Relaxed structures from a DFT study of these cases:
- the reaction [C5H4N]* + Hf(NMe2)4 → NMe2* + [C5H4N]Hf(NMe2)3* (Hf(NMe2)4 = tetrakis(dimethylamido)hafnium) at a full inhibitor layer of pyridine (bound by pyridine → C5H4N* + ½ H2; 4.7 per nm²), less one molecule per cell, on bare W(110)
- tetrakis(dimethylamido)hafnium adsorbed on a full inhibitor layer of pyridine (bound by pyridine → C5H4N* + ½ H2; 4.7 per nm²), less one molecule per cell, on bare W(110)
- the reaction Hf(NMe2)4 → C8H23HfN4* + H* (by C-H scission; Hf(NMe2)4 = tetrakis(dimethylamido)hafnium) at a full inhibitor layer of pyridine (bound by pyridine → C5H4N* + ½ H2; 4.7 per nm²), less one molecule per cell, on bare W(110)
- the reaction Hf(NMe2)4 → Hf(NMe2)3* + NMe2* (Hf(NMe2)4 = tetrakis(dimethylamido)hafnium) at a full inhibitor layer of pyridine (bound by pyridine → C5H4N* + ½ H2; 4.7 per nm²), less one molecule per cell, on bare W(110)
- the reaction Hf(NMe2)4 → Hf(NMe2)3* + NMe2* (Hf(NMe2)4 = tetrakis(dimethylamido)hafnium) at a full inhibitor layer of pyridine (bound by pyridine → C5H4N* + ½ H2; 4.7 per nm²) on bare W(110)
- the reaction Hf(NMe2)4 → C8H23HfN4* + H* (by C-H scission; Hf(NMe2)4 = tetrakis(dimethylamido)hafnium) at a full inhibitor layer of pyridine (bound by pyridine → C5H4N* + ½ H2; 4.7 per nm²) on bare W(110)
- tetrakis(dimethylamido)hafnium adsorbed on a full inhibitor layer of pyridine (bound by pyridine → C5H4N* + ½ H2; 4.7 per nm²) on bare W(110)
- the reaction [C5H4N]* + Hf(NMe2)4 → NMe2* + [C5H4N]Hf(NMe2)3* (Hf(NMe2)4 = tetrakis(dimethylamido)hafnium) at a full inhibitor layer of pyridine (bound by pyridine → C5H4N* + ½ H2; 4.7 per nm²) on bare W(110)

They can include metastable forms and reference structures, such as a clean host or a free molecule. Learned potentials proposed many of the starting structures, and made any amorphous part.

A slab (C38H48HfN10W84), relaxed in r2SCAN+rVV10 with the first 42 atoms held:
181
Lattice="12.9382 0 0 -5.9863 11.47 0 0 0 30" pbc="T T F"
W 3.862 0.273 6
W 11.586 0.819 6
W 6.373 1.365 6
W 1.159 1.912 6
W 8.883 2.458 6
W 3.669 3.004 6
W -1.545 3.55 6
W 6.179 4.096 6
W 0.965 4.643 6
W 8.69 5.189 6
W 3.476 5.735 6
W -1.738 6.281 6
W 5.986 6.827 6
W 0.772 7.374 6
W 8.497 7.92 6
W 3.283 8.466 6
W -1.931 9.012 6
W 5.793 9.558 6
W 0.579 10.104 6
W -4.635 10.651 6
W 3.09 11.197 6
W 0 0 8.235
W 7.724 0.546 8.235
W 2.51 1.092 8.235
W 10.235 1.639 8.235
W 5.021 2.185 8.235
W -0.193 2.731 8.235
W 7.531 3.277 8.235
W 2.317 3.823 8.235
W 10.042 4.37 8.235
W 4.828 4.916 8.235
W -0.386 5.462 8.235
W 7.338 6.008 8.235
W 2.124 6.554 8.235
W -3.09 7.101 8.235
W 4.635 7.647 8.235
W -0.579 8.193 8.235
W 7.145 8.739 8.235
W 1.931 9.285 8.235
W -3.283 9.832 8.235
W 4.441 10.378 8.235
W -0.772 10.924 8.235
W 3.664 3.03 10.448
W 0.974 4.631 10.444
W 3.123 11.172 10.435
W 3.869 0.288 10.495
W 11.585 0.804 10.487
W 6.398 1.361 10.495
W 1.156 1.901 10.474
W 8.881 2.445 10.464
W -1.546 3.549 10.482
W 6.184 4.059 10.468
W 8.681 5.182 10.488
W 3.475 5.737 10.469
W -1.747 6.285 10.465
W 5.994 6.824 10.489
W 0.761 7.393 10.459
W 8.504 7.94 10.473
W 3.298 8.462 10.48
W -1.907 9.017 10.473
W 5.811 9.542 10.46
W 0.578 10.109 10.477
W -4.624 10.628 10.458
W 7.846 0.513 12.638
W 2.478 1.128 12.622
W 2.24 3.854 12.638
W -0.393 5.47 12.625
W 7.306 6.018 12.62
W 2.113 6.599 12.63
W -3.096 7.125 12.649
W 6.921 11.46 12.65
W 10.256 1.647 12.658
W 4.869 2.248 12.709
W -0.194 2.804 12.681
W 9.973 4.394 12.669
W 4.879 4.922 12.696
W 4.641 7.65 12.654
W -0.577 8.213 12.661
W 7.11 8.701 12.74
W 1.897 9.267 12.699
W -3.241 9.881 12.713
W 4.45 10.37 12.7
W -0.827 10.93 12.705
W 7.545 3.311 12.771
C 6.885 1.481 14.212
C 3.795 5.995 14.221
N 5.575 0.938 14.317
N 2.55 5.253 14.316
N -2.657 5.792 14.342
C -1.361 6.433 14.266
C -0.274 1.169 14.425
N 11.496 1.962 14.435
C 2.441 10.107 14.626
C -3.922 9.513 14.71
C 4.58 1.824 14.805
C 4.946 3.247 14.845
N 7.696 9.141 14.794
N 3.77 10.451 14.754
C 7.297 2.643 14.977
C 6.324 3.628 15.165
H 3.72 1.404 15.316
H 4.171 3.871 15.265
H 5.163 7.231 15.336
H 8.274 2.686 15.437
H 10.317 3.352 15.446
C 4.183 6.769 15.369
C -0.924 7.148 15.435
H 0.063 7.601 15.409
C 11.188 2.717 15.548
H 0.935 4.692 15.507
C 1.82 5.319 15.491
H 8.605 5.334 15.49
C 9.558 5.854 15.522
H 1.419 0.564 15.613
C 0.518 1.169 15.616
H 6.5 4.532 15.739
H 0.592 9.907 15.694
C 1.649 10.13 15.79
H 6.016 8.816 15.945
C -3.234 9.774 15.912
H -2.185 10.045 15.852
C 4.297 10.802 15.936
H 5.342 11.085 15.934
C 7.067 9.075 15.975
C 2.196 6.097 16.543
C 3.4 6.848 16.486
C -2.914 6.484 16.632
C -1.661 7.156 16.587
C 0.125 1.831 16.749
C -1.037 2.64 16.706
C 2.194 10.456 17.02
C -3.882 9.709 17.132
C 3.544 10.807 17.096
C 7.706 9.355 17.169
H 3.714 7.432 17.343
H 1.594 6.093 17.439
H 6.157 6.46 17.547
H 9.417 6.493 17.528
H -1.284 7.658 17.471
H -1.357 3.219 17.563
H 3.768 4.039 17.62
H 0.709 1.759 17.66
H 3.102 2.407 17.657
H 4.862 2.647 17.668
H 1.574 10.463 17.91
H 4.007 11.099 18.03
C 3.91 3.039 18.058
H 7.154 9.3 18.098
H -3.347 9.93 18.05
H 6.157 4.813 18.204
C 6.21 5.87 18.477
H 0.117 5.115 18.603
H 7.204 6.054 18.917
H 5.059 8.294 18.958
H 0.928 7.415 19.094
H 0.945 3.745 19.365
N 5.155 6.216 19.403
N 3.896 3.101 19.507
C 0.623 4.777 19.523
H 3.269 1.112 19.837
H 5.023 1.343 19.815
C 5.233 7.603 19.8
N 1.754 5.615 19.861
C 1.355 6.997 20.021
C 4.074 1.808 20.12
Hf 3.687 5.001 20.159
H 6.223 7.847 20.219
H -0.136 4.78 20.321
H 2.209 7.625 20.293
H 4.493 7.834 20.574
H 0.595 7.114 20.808
H 4.074 1.902 21.207
H 6.008 5.309 22.066
N 3.929 5.02 22.176
H 1.9 4.792 22.66
C 5.219 5.196 22.814
C 2.868 4.9 23.154
H 5.478 4.335 23.449
H 5.234 6.088 23.458
H 3.016 4.027 23.807
H 2.817 5.785 23.807

A slab (C38H48HfN10W84), relaxed in r2SCAN+rVV10 with the first 42 atoms held:
181
Lattice="12.9382 0 0 -5.9863 11.47 0 0 0 30" pbc="T T F"
W 3.862 0.273 6
W 11.586 0.819 6
W 6.373 1.365 6
W 1.159 1.912 6
W 8.883 2.458 6
W 3.669 3.004 6
W -1.545 3.55 6
W 6.179 4.096 6
W 0.965 4.643 6
W 8.69 5.189 6
W 3.476 5.735 6
W -1.738 6.281 6
W 5.986 6.827 6
W 0.772 7.374 6
W 8.497 7.92 6
W 3.283 8.466 6
W -1.931 9.012 6
W 5.793 9.558 6
W 0.579 10.104 6
W -4.635 10.651 6
W 3.09 11.197 6
W 0 0 8.235
W 7.724 0.546 8.235
W 2.51 1.092 8.235
W 10.235 1.639 8.235
W 5.021 2.185 8.235
W -0.193 2.731 8.235
W 7.531 3.277 8.235
W 2.317 3.823 8.235
W 10.042 4.37 8.235
W 4.828 4.916 8.235
W -0.386 5.462 8.235
W 7.338 6.008 8.235
W 2.124 6.554 8.235
W -3.09 7.101 8.235
W 4.635 7.647 8.235
W -0.579 8.193 8.235
W 7.145 8.739 8.235
W 1.931 9.285 8.235
W -3.283 9.832 8.235
W 4.441 10.378 8.235
W -0.772 10.924 8.235
W 6.204 4.042 10.429
W 3.877 0.277 10.469
W 11.592 0.814 10.479
W 6.393 1.348 10.484
W 1.166 1.929 10.476
W 8.894 2.44 10.492
W 3.648 3.021 10.459
W -1.553 3.564 10.46
W 0.995 4.641 10.461
W 8.684 5.186 10.472
W 3.488 5.73 10.478
W -1.752 6.283 10.461
W 5.998 6.83 10.483
W 0.757 7.396 10.452
W 8.499 7.946 10.461
W 3.293 8.463 10.497
W -1.916 9.018 10.466
W 5.804 9.541 10.464
W 0.591 10.111 10.489
W -4.642 10.654 10.486
W 3.121 11.165 10.453
W 12.907 0.015 12.626
W 10.231 1.655 12.636
W 4.895 2.211 12.646
W 4.892 4.884 12.584
W -0.407 5.524 12.598
W 7.334 5.982 12.575
W -3.098 7.097 12.633
W -0.597 8.239 12.647
W 7.826 0.54 12.717
W 2.483 1.063 12.654
W -0.194 2.811 12.667
W 7.519 3.266 12.702
W 9.994 4.369 12.715
W 2.069 6.631 12.68
W 4.688 7.653 12.735
W 7.149 8.698 12.75
W 1.866 9.317 12.701
W -3.255 9.856 12.726
W 4.478 10.405 12.695
W -0.843 10.922 12.681
W 2.23 3.896 12.813
H 11.06 2.972 13.761
C 0.994 1.417 14.228
C 6.761 1.584 14.247
C 4.044 5.884 14.19
N 5.489 0.916 14.276
N 2.701 5.428 14.32
C -1.39 6.462 14.252
N -2.66 5.79 14.369
N 1.258 2.81 14.469
C 2.345 10.33 14.568
C -3.921 9.42 14.721
N 3.733 10.397 14.677
C 4.377 1.67 14.77
N 7.751 8.903 14.844
C 1.85 6.304 15.015
H 3.524 1.071 15.087
H 8.004 3.122 15.15
C 4.581 6.847 15.092
H -5.703 11.068 15.145
C 7.015 2.665 15.177
H 0.846 5.933 15.155
C 0.464 0.652 15.316
H 5.646 6.779 15.266
C -1.02 7.325 15.347
H -0.086 7.878 15.274
C 4.622 2.96 15.358
H 8.614 5.343 15.537
C 9.547 5.902 15.534
H 9.218 1.349 15.575
C 5.89 3.434 15.638
H 3.75 3.53 15.65
H 0.517 10.441 15.685
C 1.108 3.279 15.76
H -2.272 10.259 15.806
C 1.6 10.433 15.761
H 1.432 4.293 15.927
H 6.032 4.472 15.914
C -3.268 9.838 15.897
C 4.337 10.461 15.875
H 5.416 10.488 15.859
H 10.888 2.047 16.039
C 2.396 7.152 16.041
H 6.168 8.371 16.049
C 7.171 8.769 16.045
C 3.732 7.379 16.115
C 9.818 1.969 16.234
C -1.759 7.38 16.495
C 0.279 1.173 16.565
C -2.964 6.635 16.596
C 0.647 2.52 16.791
H 1.706 7.574 16.762
H 4.148 7.952 16.933
C 2.225 10.489 16.997
C -3.882 9.74 17.136
C 3.623 10.479 17.05
N 9.255 2.599 17.193
C 7.787 9.172 17.217
H -1.429 7.992 17.327
H -0.077 0.548 17.375
H 3.259 1.313 17.365
H 4.853 4.858 17.533
H 9.36 6.687 17.485
H -1.833 3.551 17.585
Hf 6.959 2.429 17.786
H 0.61 2.956 17.782
H -1.045 10.682 17.781
H 3.888 2.884 17.87
H 1.649 10.504 17.91
C 10.102 3.465 18.01
H 5.924 6.195 17.959
H -3.376 10.095 18.027
H 4.155 10.482 17.993
N 5.258 1.294 18.108
C 3.906 1.819 18.098
H 9.654 4.455 18.056
H 7.271 9.053 18.162
C 5.535 5.221 18.299
N 6.616 4.289 18.571
C -0.752 11.393 18.57
H 9.729 0.908 18.926
H 0.225 11.096 18.949
H 10.158 3.073 19.026
H 3.434 1.684 19.085
H 4.944 5.41 19.207
H -1.469 11.269 19.396
N 7.826 1.596 19.482
H 7.845 5.771 19.45
C 7.386 4.799 19.696
C 9.066 0.93 19.788
H 8.178 4.107 19.978
H 2.912 11.356 20.105
H 6.052 2.126 20.497
H 9.601 1.419 20.621
H 6.747 4.963 20.576
C 7.009 1.637 20.686
H 6.801 0.627 21.073
H 7.519 2.189 21.491

A slab (C38H48HfN10W84), relaxed in r2SCAN+rVV10 with the first 42 atoms held:
181
Lattice="12.9382 0 0 -5.9863 11.47 0 0 0 30" pbc="T T F"
W 3.862 0.273 6
W 11.586 0.819 6
W 6.373 1.365 6
W 1.159 1.912 6
W 8.883 2.458 6
W 3.669 3.004 6
W -1.545 3.55 6
W 6.179 4.096 6
W 0.965 4.643 6
W 8.69 5.189 6
W 3.476 5.735 6
W -1.738 6.281 6
W 5.986 6.827 6
W 0.772 7.374 6
W 8.497 7.92 6
W 3.283 8.466 6
W -1.931 9.012 6
W 5.793 9.558 6
W 0.579 10.104 6
W -4.635 10.651 6
W 3.09 11.197 6
W 0 0 8.235
W 7.724 0.546 8.235
W 2.51 1.092 8.235
W 10.235 1.639 8.235
W 5.021 2.185 8.235
W -0.193 2.731 8.235
W 7.531 3.277 8.235
W 2.317 3.823 8.235
W 10.042 4.37 8.235
W 4.828 4.916 8.235
W -0.386 5.462 8.235
W 7.338 6.008 8.235
W 2.124 6.554 8.235
W -3.09 7.101 8.235
W 4.635 7.647 8.235
W -0.579 8.193 8.235
W 7.145 8.739 8.235
W 1.931 9.285 8.235
W -3.283 9.832 8.235
W 4.441 10.378 8.235
W -0.772 10.924 8.235
W 6.193 4.053 10.426
W 3.132 11.168 10.435
W 3.888 0.278 10.469
W 11.599 0.815 10.484
W 6.384 1.37 10.467
W 1.168 1.93 10.474
W 8.895 2.449 10.486
W 3.65 3.021 10.473
W -1.564 3.554 10.457
W 0.988 4.639 10.462
W 8.681 5.183 10.476
W 3.476 5.73 10.484
W -1.754 6.286 10.465
W 5.992 6.827 10.478
W 0.757 7.393 10.459
W 8.499 7.943 10.467
W 3.283 8.463 10.493
W -1.913 9.016 10.472
W 5.8 9.535 10.47
W 0.595 10.113 10.487
W -4.635 10.651 10.489
W 7.76 0.559 12.612
W 4.885 4.896 12.597
W -0.415 5.511 12.606
W 7.323 5.98 12.58
W -0.57 8.236 12.632
W 4.474 10.362 12.65
W -5.985 11.468 12.618
W 2.477 1.071 12.653
W 10.224 1.629 12.68
W 4.893 2.22 12.707
W -0.206 2.789 12.654
W 7.503 3.299 12.748
W 9.984 4.353 12.715
W 2.082 6.609 12.668
W -3.095 7.094 12.656
W 4.679 7.651 12.741
W 7.134 8.694 12.733
W 1.958 9.32 12.673
W -3.236 9.854 12.717
W -0.837 10.916 12.7
W 2.207 3.9 12.83
H 11.008 2.973 13.796
C 6.787 1.542 14.191
C 4.078 5.87 14.237
C 2.703 10.718 14.246
N 9.69 0.273 14.334
N 5.522 0.887 14.319
C 1.073 1.424 14.254
C -1.393 6.421 14.279
N 1.106 2.85 14.447
N 2.713 5.437 14.364
N -2.676 5.764 14.374
C -3.893 9.324 14.696
N 7.733 8.926 14.802
C 4.507 1.685 14.901
C 7.208 2.664 14.98
H 3.581 1.171 15.143
C 1.914 6.278 15.129
H 0.872 6.016 15.176
C 4.624 6.799 15.171
H -5.406 11.039 15.236
C 0.568 0.639 15.339
H 8.229 2.602 15.336
H 5.7 6.819 15.271
C 4.832 2.955 15.428
C -1.021 7.224 15.418
H -0.108 7.808 15.353
H 1.447 9.411 15.397
H 8.585 5.296 15.501
C 9.538 5.818 15.547
C 2.26 10.128 15.466
C 10.183 0.602 15.584
H 10.9 1.41 15.58
C 0.615 3.364 15.626
H 3.988 3.569 15.717
H 0.645 4.436 15.713
C 6.17 3.363 15.789
H 6.268 4.466 15.769
H -2.188 9.999 15.807
H 6.038 8.688 15.946
C -3.22 9.675 15.882
C 7.095 8.913 15.983
C 2.459 7.114 16.133
C 3.805 7.354 16.182
C 0.154 1.19 16.521
H 9.285 3.3 16.55
C -1.732 7.2 16.582
C 0.16 2.595 16.656
C -2.943 6.456 16.658
C 2.823 10.429 16.668
C 3.816 11.439 16.724
H 1.772 7.547 16.851
H 4.229 7.978 16.961
C -3.87 9.653 17.107
H 2.496 4.26 17.214
C 7.733 9.257 17.162
H -0.158 0.549 17.336
H 2.734 1.737 17.257
H -1.393 7.769 17.44
H 7.258 0.986 17.527
H 7.081 6.009 17.463
H -0.135 3.083 17.576
C 9.433 3.465 17.61
H 9.396 6.461 17.558
H 2.491 9.934 17.572
H 10.243 0.274 17.665
H 10.462 3.567 17.961
H -3.348 9.96 18.008
Hf 5.981 3.304 18.126
H 7.18 9.248 18.094
C 3.239 1.876 18.223
C 3.006 4.243 18.189
N 3.937 3.142 18.293
H 3.521 5.198 18.3
H 5.961 7.099 18.277
H 3.935 1.044 18.355
N 8.439 3.524 18.401
C 6.653 6.26 18.439
H 0.421 11.179 18.398
C 6.989 0.636 18.536
H 7.936 0.366 19.034
H 2.457 1.802 18.998
H 2.215 4.174 18.954
N 5.984 5.128 19.03
H 7.478 6.642 19.068
N 6.251 1.643 19.251
C 8.741 3.737 19.813
H 9.819 3.769 19.998
H 8.281 4.671 20.138
H 4.653 6.31 20.168
C 5.356 5.47 20.283
H 5.147 0.299 20.444
H 8.285 2.932 20.393
C 5.764 1.209 20.53
H 4.795 4.618 20.673
H 5.147 1.987 20.983
H 6.094 5.774 21.044
H 6.582 0.971 21.229

A slab (C30H24N6W84), relaxed in r2SCAN+rVV10 with the first 42 atoms held:
144
Lattice="12.9382 0 0 -5.9863 11.47 0 0 0 25" pbc="T T F"
W 3.862 0.273 6
W 11.586 0.819 6
W 6.373 1.365 6
W 1.159 1.912 6
W 8.883 2.458 6
W 3.669 3.004 6
W -1.545 3.55 6
W 6.179 4.096 6
W 0.965 4.643 6
W 8.69 5.189 6
W 3.476 5.735 6
W -1.738 6.281 6
W 5.986 6.827 6
W 0.772 7.374 6
W 8.497 7.92 6
W 3.283 8.466 6
W -1.931 9.012 6
W 5.793 9.558 6
W 0.579 10.104 6
W -4.635 10.651 6
W 3.09 11.197 6
W 0 0 8.235
W 7.724 0.546 8.235
W 2.51 1.092 8.235
W 10.235 1.639 8.235
W 5.021 2.185 8.235
W -0.193 2.731 8.235
W 7.531 3.277 8.235
W 2.317 3.823 8.235
W 10.042 4.37 8.235
W 4.828 4.916 8.235
W -0.386 5.462 8.235
W 7.338 6.008 8.235
W 2.124 6.554 8.235
W -3.09 7.101 8.235
W 4.635 7.647 8.235
W -0.579 8.193 8.235
W 7.145 8.739 8.235
W 1.931 9.285 8.235
W -3.283 9.832 8.235
W 4.441 10.378 8.235
W -0.772 10.924 8.235
W 6.197 4.069 10.438
W 3.111 11.174 10.447
W 3.872 0.259 10.476
W 11.587 0.819 10.481
W 6.368 1.359 10.472
W 1.173 1.918 10.473
W 8.889 2.448 10.489
W 3.663 3.011 10.482
W -1.548 3.565 10.469
W 0.986 4.629 10.454
W 8.687 5.199 10.477
W 3.465 5.719 10.474
W -1.749 6.286 10.478
W 5.988 6.824 10.485
W 0.76 7.384 10.463
W 8.498 7.943 10.469
W 3.288 8.462 10.483
W -1.915 9.016 10.48
W 5.799 9.545 10.457
W 0.595 10.11 10.497
W -4.639 10.647 10.485
W 0.005 0.037 12.618
W 2.485 1.081 12.634
W 5.052 2.183 12.63
W -0.273 2.777 12.648
W -0.383 5.46 12.625
W 7.3 5.999 12.593
W 2.129 6.579 12.638
W 4.449 10.367 12.629
W 7.746 0.554 12.688
W 10.21 1.67 12.66
W 7.506 3.326 12.655
W 9.983 4.346 12.7
W 4.867 4.873 12.664
W -3.099 7.112 12.672
W 4.636 7.642 12.663
W -0.574 8.215 12.655
W 7.103 8.728 12.699
W 1.931 9.303 12.678
W -3.251 9.849 12.74
W -0.827 10.892 12.717
W 2.264 3.822 12.767
C 0.74 1.439 14.238
N 9.596 0.305 14.29
C 6.699 1.549 14.27
C 3.905 5.915 14.253
C -1.369 6.423 14.271
C 2.759 10.614 14.263
N 5.468 0.82 14.391
N 1.8 2.396 14.383
N 2.585 5.339 14.372
N -2.646 5.754 14.359
C -3.971 9.333 14.711
N 7.612 9.098 14.754
H 12.408 0.08 15.337
C 0.272 0.804 15.431
C 7.149 2.28 15.421
H 8.105 2.791 15.352
C 4.405 6.634 15.393
H 5.446 6.934 15.368
H 0.031 7.615 15.415
C 10.014 0.794 15.527
H 10.608 1.7 15.469
H 0.882 5.075 15.536
H 8.685 5.154 15.536
C 1.858 5.548 15.525
C -0.918 7.091 15.461
H 1.845 9.105 15.507
C 2.461 10 15.527
H 3.868 0.275 15.598
C 4.784 0.852 15.586
C 2.319 2.626 15.643
C 9.628 5.69 15.57
H 3.151 3.313 15.67
H 5.855 8.939 15.822
C 6.932 9.05 15.909
C -3.299 9.431 15.941
H -2.226 9.573 15.93
C 3.651 6.808 16.524
C 6.45 2.268 16.594
C 2.341 6.265 16.582
C -1.584 6.97 16.647
C 9.706 0.195 16.702
C 0.774 1.101 16.664
C 5.245 1.527 16.676
C -2.802 6.237 16.705
C 2.925 10.488 16.709
C 1.822 2.045 16.767
C 7.568 9.16 17.13
C -3.986 9.345 17.141
H 4.067 7.323 17.383
H 0.38 0.611 17.546
H 6.825 2.801 17.461
H 1.72 6.378 17.462
H -1.187 7.434 17.544
H 10.071 0.635 17.622
H 4.674 1.489 17.594
H 9.585 6.141 17.631
H 2.68 9.994 17.642
H 2.254 2.306 17.724
H 6.99 9.114 18.045
H -3.452 9.43 18.082

A slab (C38H48HfN10W84), relaxed in r2SCAN+rVV10 with the first 42 atoms held:
181
Lattice="12.9382 0 0 -5.9863 11.47 0 0 0 30" pbc="T T F"
W 3.862 0.273 6
W 11.586 0.819 6
W 6.373 1.365 6
W 1.159 1.912 6
W 8.883 2.458 6
W 3.669 3.004 6
W -1.545 3.55 6
W 6.179 4.096 6
W 0.965 4.643 6
W 8.69 5.189 6
W 3.476 5.735 6
W -1.738 6.281 6
W 5.986 6.827 6
W 0.772 7.374 6
W 8.497 7.92 6
W 3.283 8.466 6
W -1.931 9.012 6
W 5.793 9.558 6
W 0.579 10.104 6
W -4.635 10.651 6
W 3.09 11.197 6
W 0 0 8.235
W 7.724 0.546 8.235
W 2.51 1.092 8.235
W 10.235 1.639 8.235
W 5.021 2.185 8.235
W -0.193 2.731 8.235
W 7.531 3.277 8.235
W 2.317 3.823 8.235
W 10.042 4.37 8.235
W 4.828 4.916 8.235
W -0.386 5.462 8.235
W 7.338 6.008 8.235
W 2.124 6.554 8.235
W -3.09 7.101 8.235
W 4.635 7.647 8.235
W -0.579 8.193 8.235
W 7.145 8.739 8.235
W 1.931 9.285 8.235
W -3.283 9.832 8.235
W 4.441 10.378 8.235
W -0.772 10.924 8.235
W 8.882 2.448 10.423
W 3.118 11.174 10.426
W 3.874 0.285 10.5
W 11.595 0.817 10.47
W 6.381 1.377 10.478
W 1.155 1.901 10.504
W 3.664 3.018 10.472
W -1.533 3.55 10.456
W 6.186 4.105 10.542
W 0.97 4.638 10.466
W 8.674 5.18 10.485
W 3.479 5.741 10.485
W -1.73 6.284 10.456
W 5.99 6.825 10.488
W 0.763 7.379 10.463
W 8.467 7.904 10.475
W 3.293 8.463 10.465
W -1.93 9.002 10.459
W 5.819 9.565 10.496
W 0.565 10.102 10.458
W -4.625 10.646 10.467
W 10.249 1.622 12.549
W 7.757 0.529 12.565
W 2.44 1.118 12.649
W 2.296 3.851 12.64
W 10.042 4.383 12.576
W 2.118 6.611 12.61
W -3.055 7.082 12.619
W 7.127 8.73 12.644
W -3.267 9.855 12.613
W -0.171 2.84 12.683
W 7.634 3.319 12.747
W 4.864 4.962 12.685
W -0.441 5.493 12.669
W 4.667 7.644 12.656
W -0.546 8.259 12.669
W 1.925 9.278 12.685
W 4.415 10.375 12.708
W -0.824 10.915 12.692
W 12.859 0.075 12.829
W 4.918 2.218 12.764
W 7.422 6.037 12.939
C 6.462 0.88 14.101
N 3.059 5.107 14.273
C 3.642 6.442 14.252
N 7.642 10.12 14.298
C -4.093 10.983 14.275
N 11.126 2.059 14.408
N -0.706 6.713 14.426
C -1.889 7.475 14.386
N 5.174 0.827 14.537
C -0.535 1.485 14.501
C 7.527 1.774 14.574
C 2.463 10.02 14.655
C 7.04 3.123 14.842
C 5.564 3.215 14.817
N 3.765 10.45 14.785
C 4.71 2.07 14.985
N 7.709 6.148 15.014
H 8.324 1.389 15.208
H 9.62 3.214 15.217
H 5.15 4.136 15.223
H 9.744 5.599 15.173
C 10.619 2.844 15.411
H 2.271 3.566 15.438
H 6.25 9.077 15.419
H 3.753 2.112 15.482
C 2.71 4.553 15.505
H 0.967 6.109 15.487
H 5.773 6.796 15.496
C 3.619 7.143 15.508
H 3.927 8.182 15.489
C -2.183 8.251 15.541
H -3.075 8.855 15.513
C 7.156 9.663 15.513
H 3.444 0.221 15.581
C 0.226 1.905 15.626
C 0.082 6.72 15.55
C -3.501 11.203 15.567
H 1.248 1.566 15.69
H 7.528 3.657 15.651
H 0.619 9.729 15.706
C 8.843 5.762 15.769
C 1.654 10.033 15.806
C 6.67 6.396 15.954
C 4.25 10.881 15.962
H 5.271 11.241 15.963
H 8.693 4.761 16.293
H 6.321 5.449 16.46
H 9.111 6.535 16.54
C -1.619 3.125 16.552
C -0.3 2.66 16.657
C 2.808 5.22 16.685
C 3.24 6.572 16.688
H 6.995 7.13 16.731
C -0.258 7.395 16.685
C -1.424 8.197 16.682
C 7.744 9.931 16.707
C -4.008 10.718 16.736
C 2.158 10.435 17.032
C 3.484 10.872 17.115
H 10.856 3.733 17.32
H 6.583 2.036 17.352
H 0.313 2.915 17.516
H 0.396 7.34 17.546
H 2.469 4.729 17.59
H 3.203 7.167 17.593
H -1.701 8.787 17.55
H 7.3 9.539 17.615
H 8.225 2.581 17.695
H -3.481 10.888 17.669
H 1.524 10.422 17.914
H 3.918 11.223 18.044
C 7.221 2.482 18.125
H 4.672 3.235 18.348
Hf 7.851 5.365 18.254
H 5.279 6.652 18.321
N 6.696 3.767 18.576
H -1.41 5.524 18.637
H -2.624 6.794 18.582
H 5.68 8.318 18.73
H 7.294 1.776 18.964
C 5.357 3.635 19.109
C -2.311 5.902 19.137
C 5.739 7.28 19.091
N 9.57 4.904 19.172
H 4.974 4.601 19.441
N 7.105 6.869 19.359
H 10.857 3.265 19.533
C 9.957 3.741 19.946
H 5.342 2.95 19.967
H 9.156 3.004 19.961
H 5.115 7.201 19.992
H 7.758 8.739 20.093
H -2.032 6.22 20.152
C 7.724 7.68 20.386
H 8.743 7.345 20.579
H 10.179 4.027 20.983
H 7.163 7.619 21.329
